Relaxed structures from a DFT study of these cases:
- an O vacancy with added S near the interface of amorphous Al2O3 on amorphous In3GaZn2O8
- an O vacancy near the interface of amorphous Al2O3 on amorphous In3GaZn2O8

They can include metastable forms and reference structures, such as a clean host or a free molecule. Learned potentials proposed many of the starting structures, and made any amorphous part.

A periodic cell (Al52Ga10In30O157SZn20), relaxed in r2SCAN:
270
Lattice="11 0 0 0 11 0 0 0 26.1985" pbc="T T T"
O 0.383 10.128 0.189
In 8.31 3.494 0.311
O 7.535 9.444 0.252
In 2.534 3.74 0.596
O 5.579 7.106 0.618
Zn 6.915 0.204 0.834
Zn 3.583 0.361 0.766
O 9.268 5.175 0.979
Ga 5.739 5.213 1.054
In 3.495 7.433 1.088
In 9.397 9.137 1.12
O 5.964 3.162 1.156
O 1.348 7.763 1.177
O 3.856 5.194 1.407
In 0.119 6.051 1.43
Zn 0.041 2.471 1.575
O 9.176 2.251 1.706
O 3.288 9.69 1.716
O 3.3 2.054 1.901
Zn 1.349 9.746 1.94
O 1.039 4 2.267
O 9.419 7.492 2.425
O 5.848 0.103 2.453
O 0.856 0.822 2.544
O 8.84 10.555 2.574
Zn 8.466 5.707 2.671
In 5.322 2.119 2.813
O 6.538 5.6 2.761
O 3.965 7.258 3.145
Ga 2.341 1.552 3.441
Zn 4.111 5.182 3.397
Ga 10.33 0.133 3.49
Zn 8.862 2.744 3.522
In 4.312 9.477 3.533
O 0.565 6.522 3.617
O 0.219 9.459 3.595
O 7.157 1.975 3.944
O 9.44 4.517 4.013
Ga 10.173 7.734 4.127
O 4.701 3.537 4.23
O 6.163 8.926 4.213
In 7.274 10.701 4.165
O 3.586 0.409 4.251
In 0.641 4.44 4.319
Zn 2.325 7.129 4.25
O 10.019 1.512 4.618
In 6.417 6.881 4.556
O 2.645 5.301 4.812
O 1.771 2.582 4.851
O 8.529 7.133 5.035
O 2.973 8.729 5.163
Zn 1.188 9.472 5.304
In 6.351 2.876 5.648
O 8.845 10.15 5.584
O 6.852 4.983 5.694
O 10.856 8.1 5.885
Zn 4.33 0.505 6.033
O 6.389 0.511 6.013
In 3.197 3.864 6.116
In 8.956 5.026 6.055
O 0.097 4.817 6.334
O 5.165 6.939 6.259
Zn 1.215 1.53 6.446
In 9.124 1.024 6.485
O 4.555 2.367 6.625
O 8.18 2.959 6.78
O 1.334 10.617 6.787
In 8.878 8.421 6.87
Zn 0.411 6.565 7.06
In 3.869 8.274 7.078
Zn 5.849 5.481 7.311
O 10.684 1.727 7.552
O 2.126 2.842 7.631
O 9.371 6.448 7.646
O 4.313 10.329 7.609
O 1.803 7.759 7.84
O 7.141 8.778 7.996
In 6.415 10.793 8.044
O 4.188 4.711 8.083
Ga 0.929 9.459 8.13
O 8.338 0.574 8.44
In 3.966 2.565 8.687
O 10.174 9.175 8.718
In 7.779 2.799 8.878
In 0.371 3.033 8.929
O 6.854 4.828 8.915
O 5.93 1.727 8.967
O 4.32 8.054 9.174
Zn 8.651 5.649 9.252
O 9.514 3.908 9.645
O 1.742 9.709 9.769
In 3.869 10.152 9.829
Zn 2.416 7.585 9.856
In 6.486 8.145 9.868
O 3.15 1.131 9.98
In 4.88 5.196 10.056
In 9.242 0.151 10.242
O 1.788 3.702 10.26
Ga 10.206 8.114 10.289
O 6.008 10.161 10.289
O 8.56 7.26 10.385
O 10.79 1.494 10.461
O 0.614 6.981 10.528
Zn 1.383 0.422 10.652
O 4.555 3.256 10.72
O 7.978 1.806 10.911
Zn 5.981 1.827 10.981
O 3.295 6.279 11.096
O 6.098 6.525 11.107
Ga 2.897 2.686 11.497
O 9.947 9.567 11.516
In 1.454 5.305 11.582
In 9.468 3.051 11.767
O 3.586 9.511 11.881
Zn 7.947 6.409 12.101
O 2.025 1.232 12.307
Zn 5.381 10.202 12.381
O 10.859 4.404 12.549
O 8.151 4.555 12.54
O 5.326 1.112 12.627
In 4.641 6.903 12.705
O 2.557 3.961 12.797
O 6.007 8.495 12.905
O 9.992 1.524 13.324
Ga 9.965 8.939 13.304
O 8.637 7.663 13.446
Ga 0.82 1.36 13.644
S 5.431 4.552 13.575
In 2.477 9.379 13.587
O 0.615 8.196 13.713
O 3.255 7.478 14.094
Ga 6.059 1.556 14.208
Al 7.755 4.295 14.238
Al 0.112 4.237 14.266
O 7.599 2.518 14.528
Zn 3.375 4.288 14.451
O 1.249 10.823 14.538
In 7.139 8.652 14.601
O 6.509 10.718 14.727
O 0.903 2.771 14.809
O 1.259 5.433 14.832
O 9.428 9.949 14.807
O 9.517 4.526 15.017
Al 0.831 7.118 15.113
In 9.121 1.131 15.241
O 7.364 5.672 15.421
O 3.134 9.453 15.69
O 5.237 1.606 15.934
O 10.194 7.279 15.882
Al 3.624 7.684 15.939
O 5.619 7.684 15.902
O 3.93 5.839 16.029
Al 9.023 5.951 16.022
Al 1.818 10.499 16.238
O 2.93 3.541 16.294
Al 5.708 5.833 16.274
Al 9.745 8.993 16.319
Al 6.174 0.131 16.425
O 1.889 7.158 16.499
Al 1.173 2.618 16.6
Al 2.216 5.297 16.616
O 8.039 8.55 16.621
O 10.333 2.044 16.769
O 7.868 0.445 16.866
O 2.037 1.114 16.866
Al 4.492 2.904 16.937
O 0.274 9.733 16.948
O 5.721 4.182 17.138
O 0.54 4.277 17.156
O 5.491 9.858 17.394
Al 9.759 3.571 17.508
Al 6.49 8.245 17.48
O 8.908 5.167 17.594
O 8.004 2.921 17.894
O 6.605 6.399 17.946
O 3.935 7.798 17.915
Al 7.224 4.517 18.084
O 2.58 10.255 18.237
Al 7.92 1.27 18.418
O 4.179 2.042 18.431
O 2.475 5.321 18.401
Al 4.095 9.445 18.383
Al 2.522 1.116 18.704
Al 0.818 9.621 18.684
O 1.396 2.552 18.787
Al 2.683 6.986 18.87
Al 1.083 4.386 19.081
O 6.444 0.616 19.173
O 1.311 8.02 19.219
O 6.789 8.556 19.241
O 10.161 3.485 19.297
O 10.127 9.102 19.287
O 9.307 0.903 19.445
O 0.01 5.755 19.53
O 0.766 0.202 19.592
Al 10.875 1.85 19.584
Al 7.185 6.83 19.684
Al 5.042 1.567 19.943
O 7.456 4.777 19.869
Al 10.645 7.455 19.946
Al 9.393 5.064 20.016
O 8.89 6.839 20.066
O 4.52 9.409 20.166
Al 6.365 9.998 20.313
Al 9.467 10.352 20.297
O 3.346 0.899 20.393
O 3.421 6.8 20.487
O 5.879 2.868 20.927
O 1.856 4.288 20.858
O 5.909 6.428 20.876
O 7.955 10.2 21.098
O 0.437 1.909 21.309
Al 6.094 4.678 21.291
Al 4.787 7.788 21.269
O 5.552 0.395 21.41
Al 0.93 0.195 21.501
Al 3.775 10.513 21.502
Al 2.935 5.51 21.57
O 2.07 9.847 21.579
O 9.738 4.699 21.735
O 0.109 7.459 21.666
O 10.393 10.403 21.777
O 6.137 8.793 21.971
Al 1.399 3.106 22.081
O 4.346 4.592 22.174
Al 6.418 1.737 22.252
Al 1.69 8.159 22.395
Al 0.127 5.776 22.555
O 3.614 8.26 22.584
O 8.115 2.154 22.683
O 1.908 6.316 22.747
Al 7.551 9.5 22.667
O 7.14 4.788 22.812
Al 8.702 3.886 22.908
O 2.787 2.406 22.975
O 0.686 4.076 23.302
O 3.958 10.903 23.327
O 1.002 0.431 23.466
Al 4.13 3.432 23.506
O 8.98 8.849 23.49
Al 10.446 9.967 23.467
O 7.03 10.973 23.647
O 5.57 2.394 23.676
Al 2.641 0.888 23.899
O 0.751 8.801 23.883
O 10.13 5.952 24.006
O 4.998 6.381 24.095
Al 8.347 1.22 24.228
Al 6.549 5.706 24.235
Al 4.119 7.842 24.204
Al 5.378 10.729 24.379
O 9.28 3.495 24.55
Al 9.287 7.366 24.491
O 9.792 0.282 24.575
O 7.571 7.052 24.838
O 5.362 9.027 24.823
Al 10.973 4.099 24.899
Al 0.487 0.705 25.35
O 3.998 3.395 25.283
O 2.804 8.022 25.349
O 2.316 0.769 25.583
Al 5.665 2.577 25.598
O 6.576 4.545 25.571
Al 1.014 8.44 25.649
O 7.434 1.744 25.652
O 5.164 0.737 25.827
O 0.359 2.454 25.806
Al 6.545 8.153 25.825
O 10.241 7.849 25.88
O 1.051 5.033 25.972

A periodic cell (Al52Ga10In30O157SZn20, charge +1, net moment 1 μB), relaxed in r2SCAN:
270
Lattice="11 0 0 0 11 0 0 0 26.1985" pbc="T T T"
O 0.363 10.127 0.202
In 8.296 3.497 0.321
O 7.528 9.448 0.263
In 2.529 3.755 0.603
O 5.57 7.109 0.616
Zn 6.895 0.206 0.83
Zn 3.563 0.372 0.771
O 9.258 5.178 0.989
Ga 5.735 5.222 1.058
In 3.492 7.445 1.099
In 9.395 9.149 1.116
O 5.96 3.174 1.163
O 1.345 7.77 1.19
O 3.851 5.205 1.418
In 0.109 6.063 1.431
Zn 0.038 2.487 1.579
O 9.174 2.256 1.711
O 3.284 9.698 1.725
O 3.298 2.067 1.908
Zn 1.345 9.749 1.949
O 1.036 4.013 2.279
O 9.428 7.505 2.431
O 5.846 0.114 2.465
O 0.857 0.834 2.544
O 8.847 10.558 2.584
Zn 8.461 5.725 2.675
In 5.321 2.132 2.818
O 6.533 5.615 2.771
O 3.974 7.272 3.16
Ga 2.336 1.567 3.444
Zn 4.11 5.193 3.402
Ga 10.335 0.147 3.491
Zn 8.867 2.766 3.52
In 4.314 9.494 3.537
O 0.574 6.542 3.638
O 0.233 9.477 3.622
O 7.163 1.996 3.945
O 9.444 4.538 4.023
Ga 10.188 7.758 4.126
O 4.702 3.55 4.241
O 6.161 8.943 4.235
In 7.277 10.716 4.154
O 3.571 0.418 4.259
In 0.644 4.461 4.327
Zn 2.334 7.149 4.264
O 10.039 1.536 4.615
In 6.408 6.898 4.559
O 2.65 5.319 4.83
O 1.776 2.598 4.864
O 8.534 7.15 5.039
O 2.984 8.744 5.188
Zn 1.202 9.493 5.334
In 6.357 2.895 5.647
O 8.848 10.176 5.58
O 6.851 5.005 5.704
O 10.855 8.13 5.905
Zn 4.329 0.517 6.029
O 6.383 0.528 5.997
In 3.206 3.87 6.113
In 8.959 5.055 6.055
O 5.197 6.978 6.303
Zn 1.221 1.546 6.447
O 0.101 4.835 6.352
In 9.134 1.058 6.465
O 4.558 2.378 6.628
O 8.192 2.988 6.782
In 8.873 8.44 6.838
O 1.364 10.638 6.825
Zn 0.412 6.593 7.051
In 3.905 8.321 7.096
Zn 5.862 5.496 7.326
O 10.695 1.721 7.567
O 4.318 10.359 7.626
O 2.136 2.855 7.655
O 9.384 6.487 7.663
O 1.81 7.803 7.848
O 7.183 8.801 8.011
In 6.431 10.811 8.013
O 4.205 4.724 8.099
Ga 0.962 9.515 8.189
O 8.351 0.597 8.408
In 3.985 2.563 8.684
O 10.204 9.26 8.81
O 5.951 1.75 8.937
In 7.803 2.805 8.877
In 0.388 3.035 8.931
O 6.883 4.834 8.934
Zn 8.672 5.658 9.249
O 4.359 8.114 9.247
O 9.547 3.92 9.674
Zn 2.394 7.566 9.764
O 1.807 9.716 9.84
In 6.576 8.229 9.911
In 3.941 10.174 9.885
O 3.194 1.131 10.03
In 4.924 5.169 10.061
In 9.295 0.115 10.172
O 6.057 10.264 10.237
O 1.805 3.659 10.309
Ga 10.204 8.125 10.326
O 8.56 7.264 10.414
O 10.814 1.482 10.471
O 0.597 6.972 10.515
Zn 1.422 0.459 10.681
O 4.59 3.236 10.7
Zn 6.015 1.645 10.924
O 8.018 1.769 10.884
O 3.261 6.296 11.022
O 6.075 6.544 11.102
Ga 2.977 2.682 11.518
In 1.431 5.302 11.519
O 9.95 9.548 11.572
In 9.486 3.003 11.753
O 3.711 9.482 12.037
Zn 7.902 6.426 12.115
In 4.538 7.46 12.292
O 2.048 1.289 12.351
O 10.917 4.33 12.554
O 8.119 4.55 12.552
O 5.331 1.227 12.662
O 6.251 8.576 12.691
O 2.724 4.072 12.804
Zn 5.511 10.352 12.799
Ga 9.95 8.912 13.341
O 9.99 1.536 13.35
S 5.329 4.338 13.413
O 8.696 7.551 13.526
In 2.406 9.338 13.624
Ga 0.821 1.366 13.681
O 0.616 8.153 13.767
O 3.388 7.334 14.014
Ga 5.803 2.193 14.135
Zn 3.335 5.228 14.201
Al 0.152 4.232 14.283
Al 7.936 4.298 14.271
O 1.232 10.807 14.547
O 7.588 2.584 14.556
In 7.139 8.54 14.591
O 6.35 10.476 14.652
O 0.927 2.779 14.822
O 1.298 5.458 14.779
O 9.406 9.922 14.83
O 9.571 4.625 15.005
In 9.064 1.125 15.228
Al 0.779 7.095 15.193
O 7.305 5.627 15.359
O 3.097 9.381 15.64
O 5.173 1.645 15.831
O 5.611 7.654 15.908
O 3.956 5.801 16.021
O 10.192 7.269 15.963
Al 3.656 7.664 15.976
Al 8.959 6.001 16.052
Al 6.07 0.116 16.244
Al 1.813 10.47 16.261
O 2.87 3.529 16.43
Al 5.727 5.818 16.363
Al 9.726 8.988 16.357
O 1.931 7.103 16.486
Al 1.202 2.625 16.623
O 8.043 8.45 16.631
O 10.308 2.049 16.73
Al 2.227 5.216 16.679
O 7.756 0.427 16.774
O 2.014 1.084 16.869
Al 4.429 2.887 16.941
O 0.272 9.704 16.95
O 5.702 4.148 17.156
O 0.51 4.292 17.155
O 5.46 9.876 17.352
Al 9.743 3.547 17.52
Al 6.474 8.27 17.483
O 8.841 5.118 17.56
O 7.988 2.861 17.904
O 6.582 6.386 17.944
O 3.939 7.789 17.918
Al 7.203 4.434 18.12
O 2.575 10.213 18.2
Al 7.875 1.194 18.371
O 4.187 1.967 18.415
O 2.465 5.323 18.447
Al 4.109 9.445 18.401
Al 2.502 1.09 18.709
Al 0.811 9.6 18.692
O 1.372 2.541 18.775
Al 2.687 6.983 18.903
Al 1.064 4.374 19.105
O 6.442 0.565 19.204
O 1.299 7.998 19.214
O 6.77 8.552 19.235
O 10.135 3.464 19.302
O 10.115 9.081 19.277
O 9.298 0.844 19.377
O 10.976 5.736 19.523
O 0.779 0.19 19.574
Al 10.851 1.824 19.572
Al 7.165 6.817 19.682
Al 5.034 1.529 19.948
O 7.442 4.751 19.878
Al 10.628 7.434 19.949
Al 9.372 5.045 20.041
O 8.868 6.823 20.061
O 4.509 9.389 20.176
Al 6.355 9.983 20.338
Al 9.447 10.326 20.294
O 3.33 0.87 20.393
O 3.411 6.794 20.514
O 5.858 2.846 20.926
O 1.829 4.28 20.871
O 5.894 6.409 20.87
O 7.947 10.186 21.114
O 0.418 1.894 21.294
Al 6.07 4.658 21.304
Al 4.782 7.77 21.298
O 5.531 0.374 21.428
Al 0.924 0.184 21.495
Al 3.759 10.488 21.521
Al 2.917 5.496 21.588
O 2.052 9.828 21.573
O 9.725 4.688 21.749
O 0.1 7.439 21.665
O 10.387 10.39 21.763
O 6.138 8.775 21.974
Al 1.371 3.088 22.089
O 4.329 4.576 22.18
Al 6.403 1.722 22.26
Al 1.677 8.151 22.405
Al 0.117 5.765 22.571
O 3.604 8.273 22.593
O 8.099 2.149 22.687
Al 7.543 9.493 22.687
O 7.123 4.781 22.815
O 1.898 6.311 22.764
Al 8.682 3.878 22.92
O 2.766 2.394 22.977
O 0.671 4.066 23.31
O 3.937 10.895 23.34
O 0.983 0.421 23.459
Al 4.11 3.416 23.511
O 8.979 8.849 23.499
Al 10.443 9.973 23.464
O 5.553 2.382 23.682
O 7.017 10.972 23.655
Al 2.618 0.878 23.904
O 0.739 8.796 23.888
O 10.117 5.944 24.017
O 4.993 6.393 24.073
Al 8.335 1.223 24.237
Al 6.538 5.71 24.236
Al 4.111 7.851 24.215
Al 5.362 10.737 24.389
Al 9.283 7.364 24.5
O 9.78 0.282 24.578
O 9.264 3.487 24.559
O 7.563 7.055 24.841
O 5.357 9.033 24.83
Al 10.957 4.097 24.908
O 3.985 3.395 25.288
Al 0.465 0.705 25.363
O 2.796 8.025 25.358
O 2.293 0.76 25.587
Al 5.654 2.584 25.604
O 6.562 4.55 25.572
O 7.419 1.746 25.66
Al 1.007 8.439 25.656
O 5.149 0.742 25.839
O 0.345 2.455 25.812
Al 6.541 8.158 25.829
O 10.239 7.839 25.891
O 1.038 5.034 25.979

A periodic cell (Al52Ga10In30O157SZn20, charge +1, net moment 1 μB), relaxed in r2SCAN:
270
Lattice="11 0 0 0 11 0 0 0 26.1985" pbc="T T T"
O 0.375 10.127 0.196
In 8.295 3.498 0.328
O 7.537 9.452 0.256
In 2.533 3.746 0.598
O 5.573 7.113 0.612
Zn 6.917 0.211 0.832
Zn 3.582 0.364 0.769
O 9.266 5.174 0.98
Ga 5.738 5.224 1.053
In 3.495 7.437 1.09
In 9.402 9.146 1.112
O 5.971 3.173 1.159
O 1.35 7.766 1.182
O 3.855 5.199 1.41
In 0.115 6.059 1.426
Zn 0.042 2.479 1.579
O 9.179 2.249 1.709
O 3.288 9.69 1.716
O 3.302 2.061 1.903
Zn 1.351 9.749 1.943
O 1.044 4.003 2.275
O 9.424 7.498 2.419
O 5.848 0.107 2.455
O 0.859 0.827 2.542
O 8.842 10.558 2.574
Zn 8.464 5.718 2.667
In 5.324 2.126 2.81
O 6.538 5.608 2.763
O 3.973 7.259 3.151
Ga 2.339 1.562 3.439
Zn 4.105 5.181 3.397
Ga 10.332 0.143 3.483
Zn 8.867 2.754 3.52
In 4.316 9.483 3.526
O 0.566 6.528 3.623
O 0.22 9.467 3.6
O 7.163 1.984 3.938
O 9.442 4.527 4.013
Ga 10.178 7.745 4.117
O 3.571 0.407 4.247
O 4.699 3.538 4.234
Zn 2.326 7.133 4.241
O 6.159 8.933 4.231
In 7.274 10.706 4.15
In 0.64 4.447 4.32
O 10.038 1.525 4.617
In 6.405 6.884 4.551
O 2.643 5.308 4.824
O 1.774 2.586 4.861
O 8.527 7.137 5.027
O 2.97 8.733 5.16
Zn 1.19 9.484 5.304
In 6.352 2.879 5.64
O 8.843 10.165 5.576
O 6.849 4.985 5.702
O 10.85 8.113 5.888
Zn 4.319 0.509 6.017
O 6.375 0.522 5.99
In 8.952 5.037 6.047
In 3.198 3.863 6.115
O 0.091 4.813 6.343
O 5.175 6.939 6.271
Zn 1.21 1.534 6.444
In 9.135 1.038 6.47
O 4.552 2.367 6.623
O 8.188 2.965 6.777
In 8.873 8.427 6.836
O 1.346 10.62 6.797
Zn 0.401 6.569 7.044
In 3.873 8.285 7.055
Zn 5.845 5.471 7.318
O 10.692 1.696 7.58
O 2.128 2.842 7.65
O 9.365 6.464 7.647
O 4.309 10.338 7.607
O 1.787 7.77 7.833
O 7.149 8.803 7.964
In 6.412 10.809 8.007
O 4.197 4.702 8.106
Ga 0.922 9.474 8.139
O 8.335 0.578 8.416
In 3.978 2.545 8.678
O 10.169 9.21 8.76
In 7.794 2.792 8.867
In 0.384 3.022 8.935
O 6.867 4.82 8.937
O 5.942 1.721 8.951
Zn 8.667 5.641 9.248
O 4.319 8.055 9.156
O 9.534 3.901 9.658
Zn 2.384 7.54 9.78
In 6.508 8.152 9.81
O 1.747 9.703 9.787
In 3.87 10.116 9.815
O 3.175 1.106 10.014
In 4.909 5.17 10.077
In 9.271 0.109 10.184
O 1.798 3.637 10.316
Ga 10.199 8.096 10.3
O 5.999 10.162 10.281
O 8.549 7.248 10.39
O 10.791 1.475 10.479
O 0.592 6.941 10.514
Zn 1.385 0.418 10.66
O 4.582 3.219 10.697
O 7.997 1.775 10.899
Zn 6.013 1.796 10.96
O 3.263 6.271 11.032
O 6.066 6.584 11.088
Ga 2.956 2.614 11.489
O 9.929 9.54 11.531
In 1.47 5.281 11.565
In 9.482 3.015 11.748
O 3.642 9.363 11.911
Zn 7.884 6.43 12.107
O 2.037 1.211 12.337
Zn 5.431 10.235 12.335
O 10.919 4.329 12.55
O 8.115 4.545 12.538
In 4.537 7.181 12.532
O 5.309 1.129 12.624
O 2.741 3.966 12.794
O 6.091 8.553 12.874
S 5.297 4.61 13.304
Ga 9.944 8.904 13.308
O 9.988 1.54 13.36
O 8.636 7.602 13.495
In 2.455 9.396 13.606
Ga 0.815 1.353 13.666
O 0.611 8.191 13.703
O 3.246 7.474 14.091
Ga 6.039 1.528 14.223
Al 7.847 4.244 14.241
Al 0.121 4.224 14.28
O 7.571 2.511 14.527
Zn 3.361 4.505 14.502
In 7.14 8.668 14.614
O 1.234 10.818 14.563
O 0.94 2.777 14.806
O 1.291 5.426 14.781
O 9.406 9.922 14.812
O 6.504 10.726 14.758
O 9.522 4.559 14.984
Al 0.836 7.105 15.094
In 9.111 1.105 15.26
O 7.281 5.592 15.346
O 3.134 9.451 15.688
O 5.228 1.613 15.948
O 10.203 7.258 15.866
Al 3.624 7.685 15.935
O 5.622 7.681 15.908
O 3.938 5.826 16.01
Al 8.961 5.987 15.977
O 2.926 3.562 16.312
Al 5.705 5.847 16.338
Al 9.758 8.968 16.323
Al 1.825 10.494 16.268
Al 6.166 0.143 16.462
O 1.89 7.137 16.481
Al 1.186 2.626 16.607
O 8.055 8.479 16.618
O 10.332 2.071 16.743
Al 2.187 5.291 16.664
O 7.874 0.424 16.883
O 2.035 1.117 16.875
Al 4.471 2.901 16.958
O 0.273 9.721 16.954
O 0.541 4.298 17.138
O 5.706 4.179 17.155
O 5.489 9.845 17.397
Al 9.757 3.584 17.507
O 8.868 5.16 17.526
Al 6.495 8.248 17.49
O 8.006 2.908 17.895
O 6.599 6.395 17.941
O 3.926 7.784 17.912
Al 7.221 4.492 18.094
O 2.578 10.243 18.223
Al 7.92 1.263 18.434
O 4.168 2.035 18.446
O 2.474 5.326 18.429
Al 4.093 9.432 18.392
Al 2.507 1.11 18.724
Al 0.817 9.619 18.696
O 1.388 2.566 18.78
Al 2.69 6.987 18.906
Al 1.08 4.39 19.111
O 6.433 0.61 19.162
O 1.312 8.017 19.223
O 6.794 8.549 19.242
O 10.156 3.495 19.289
O 10.129 9.104 19.295
O 9.314 0.902 19.447
O 10.997 5.758 19.518
O 0.782 0.215 19.581
Al 10.872 1.856 19.589
Al 7.186 6.823 19.694
O 7.464 4.776 19.866
Al 5.035 1.559 19.957
Al 9.393 5.065 20.042
Al 10.643 7.455 19.956
O 8.889 6.838 20.072
O 4.517 9.395 20.167
Al 6.36 9.987 20.324
Al 9.463 10.351 20.306
O 3.338 0.886 20.403
O 3.422 6.797 20.513
O 5.883 2.858 20.933
O 1.843 4.298 20.876
O 5.907 6.417 20.874
O 7.95 10.207 21.1
O 0.437 1.915 21.306
Al 6.088 4.668 21.306
Al 4.793 7.78 21.291
O 5.549 0.385 21.405
Al 0.934 0.2 21.508
Al 3.769 10.495 21.514
Al 2.933 5.509 21.598
O 2.06 9.84 21.573
O 9.748 4.692 21.744
O 0.112 7.448 21.672
O 10.395 10.408 21.777
O 6.146 8.791 21.968
Al 1.391 3.106 22.098
O 4.345 4.585 22.181
Al 6.426 1.718 22.265
Al 1.687 8.163 22.405
Al 0.129 5.775 22.579
O 3.615 8.283 22.587
O 8.12 2.166 22.675
Al 7.551 9.515 22.676
O 7.143 4.795 22.815
O 1.91 6.323 22.773
Al 8.703 3.895 22.92
O 2.784 2.407 22.98
O 0.684 4.077 23.319
O 3.959 10.908 23.329
O 1.004 0.435 23.461
Al 4.13 3.425 23.511
O 8.978 8.858 23.494
Al 10.444 9.975 23.47
O 7.029 0.002 23.637
O 5.571 2.39 23.68
Al 2.641 0.888 23.903
O 0.747 8.807 23.886
O 10.099 5.938 24.008
O 5.001 6.4 24.07
Al 8.37 1.264 24.235
Al 6.546 5.718 24.236
Al 4.121 7.86 24.209
Al 5.381 10.746 24.383
Al 9.282 7.369 24.494
O 9.796 0.292 24.578
O 9.277 3.457 24.556
O 7.567 7.061 24.843
O 5.369 9.042 24.822
Al 10.968 4.081 24.915
O 3.997 3.397 25.287
Al 0.488 0.703 25.358
O 2.804 8.03 25.351
O 2.314 0.757 25.585
Al 5.664 2.582 25.601
O 6.571 4.555 25.57
O 7.431 1.749 25.659
Al 1.015 8.442 25.652
O 5.162 0.745 25.834
O 0.37 2.451 25.815
Al 6.546 8.164 25.828
O 10.246 7.843 25.879
O 1.042 5.032 25.977
